Relaxed surfaces of ZrTi4N6 (Cmcm)

Miller indices refer to the conventional cell with roughly a = 3.0 Å, b = 9.9 Å, c = 15.3 Å. A slab's termination, or an adsorbate's site, needn't be the most stable one. Unless it was free, the lattice is the bulk crystal's, which may come from another functional.

A (130) slab (60 N, 40 Ti and 10 Zr atoms), relaxed in r2SCAN:
110
Lattice="6.6435 0 0 0 15.1668 0 0 0 26.3035" pbc="T T F"
N 5.945 3.792 7.495
Zr 3.845 3.792 7.793
N 1.939 2.456 7.996
N 1.939 5.127 7.996
Ti 6.514 2.072 8.218
Ti 6.514 5.511 8.218
N 4.608 1.36 8.364
N 4.608 6.224 8.364
Ti 2.592 0.814 8.668
Ti 2.592 6.77 8.668
N 0.622 0.03 8.755
N 0.622 7.553 8.755
Ti 5.273 8.181 9.089
N 3.299 8.752 9.137
N 3.299 13.998 9.137
Ti 5.273 14.569 9.089
Ti 1.384 9.498 9.463
N 5.98 9.944 9.537
N 5.98 12.806 9.537
Ti 1.384 13.252 9.463
N 2.11 11.375 9.729
Zr 1.73 3.792 9.8
N 3.916 3.792 9.777
Zr 4.337 11.375 9.877
N 6.561 2.486 10.128
N 6.561 5.097 10.128
Ti 4.56 2.001 10.383
Ti 4.56 5.582 10.383
N 2.594 1.334 10.558
N 2.594 6.249 10.558
Ti 0.638 0.692 10.803
Ti 0.638 6.891 10.803
N 5.28 0.02 10.949
N 5.28 7.564 10.949
Ti 3.317 8.265 11.176
Ti 3.317 14.486 11.176
N 1.352 8.913 11.307
N 1.352 13.837 11.307
Ti 6.02 9.588 11.593
Ti 6.02 13.162 11.593
N 4.021 10.077 11.704
N 4.021 12.674 11.704
N 1.909 3.792 11.968
Zr 6.373 3.792 12.037
Zr 2.215 11.375 12.024
N 0.044 11.375 12.107
N 4.584 2.487 12.4
N 4.584 5.096 12.4
Ti 2.553 2.042 12.513
Ti 2.553 5.542 12.513
N 0.606 1.322 12.755
N 0.606 6.262 12.755
Ti 5.28 0.68 12.955
Ti 5.28 6.903 12.955
N 3.3 0 13.152
N 3.3 7.583 13.152
Ti 1.319 8.263 13.348
Ti 1.319 14.487 13.348
N 5.993 8.905 13.549
N 5.993 13.845 13.549
Ti 4.046 9.625 13.791
Ti 4.046 13.125 13.791
N 2.015 10.071 13.903
N 2.015 12.68 13.903
N 6.555 3.792 14.197
Zr 4.384 3.792 14.28
Zr 0.226 11.375 14.266
N 4.691 11.375 14.336
N 2.578 2.493 14.599
N 2.578 5.09 14.599
Ti 0.579 2.005 14.711
Ti 0.579 5.579 14.711
N 5.247 1.33 14.997
N 5.247 6.253 14.997
Ti 3.282 0.681 15.127
Ti 3.282 6.902 15.127
N 1.319 7.603 15.354
N 1.319 15.147 15.354
Ti 5.961 8.276 15.5
Ti 5.961 14.474 15.5
N 4.005 8.918 15.746
N 4.005 13.832 15.746
Ti 2.039 9.585 15.921
Ti 2.039 13.166 15.921
N 0.038 10.07 16.175
N 0.038 12.68 16.175
Zr 2.262 3.792 16.427
N 2.683 11.375 16.526
Zr 4.869 11.375 16.504
N 4.489 3.792 16.575
Ti 5.215 1.915 16.841
N 0.619 2.361 16.766
N 0.619 5.222 16.766
Ti 5.215 5.668 16.841
Ti 1.326 0.597 17.215
N 3.301 1.168 17.167
N 3.301 6.415 17.167
Ti 1.326 6.986 17.215
N 5.977 7.614 17.549
N 5.977 15.136 17.549
Ti 4.007 8.397 17.636
Ti 4.007 14.353 17.636
N 1.991 8.943 17.939
N 1.991 13.807 17.939
Ti 0.085 9.656 18.085
Ti 0.085 13.095 18.085
N 4.66 10.04 18.308
N 4.66 12.71 18.308
Zr 2.754 11.375 18.51
N 0.654 11.375 18.809

A (001) slab (24 N, 16 Ti and 4 Zr atoms), relaxed in r2SCAN:
44
Lattice="2.9744 0 0 0 9.8449 0 0 0 30.1668" pbc="T T F"
N 1.487 3.02 7.501
Zr 0 1.721 7.988
N 1.487 0.217 8.708
N 0 5.3 8.869
Ti 1.487 4.111 9.057
Ti 0 8.912 9.553
N 0 2.623 9.949
N 1.487 7.595 10.102
Ti 0 6.206 10.5
Ti 1.487 1.283 10.652
N 1.487 4.918 11.257
N 0 9.829 11.342
Ti 0 3.58 11.895
Ti 1.487 8.488 12.047
N 1.487 2.268 12.557
N 0 7.175 12.633
Ti 0 0.97 13.261
Ti 1.487 5.937 13.359
N 0 4.508 13.706
N 1.487 9.442 13.803
Zr 1.487 3.423 15.047
N 0 1.834 15.068
N 1.487 6.756 15.098
Zr 0 8.345 15.119
N 0 4.519 16.364
N 1.487 9.43 16.461
Ti 0 1.014 16.808
Ti 1.487 5.892 16.906
N 1.487 2.252 17.534
N 0 7.19 17.61
Ti 0 3.565 18.12
Ti 1.487 8.503 18.272
N 1.487 4.906 18.825
N 0 9.84 18.91
Ti 0 6.205 19.515
Ti 1.487 1.284 19.667
N 0 2.673 20.065
N 1.487 7.546 20.218
Ti 1.487 3.99 20.614
Ti 0 9.033 21.11
N 1.487 0.377 21.298
N 0 5.14 21.459
Zr 1.487 6.643 22.179
N 0 7.942 22.665
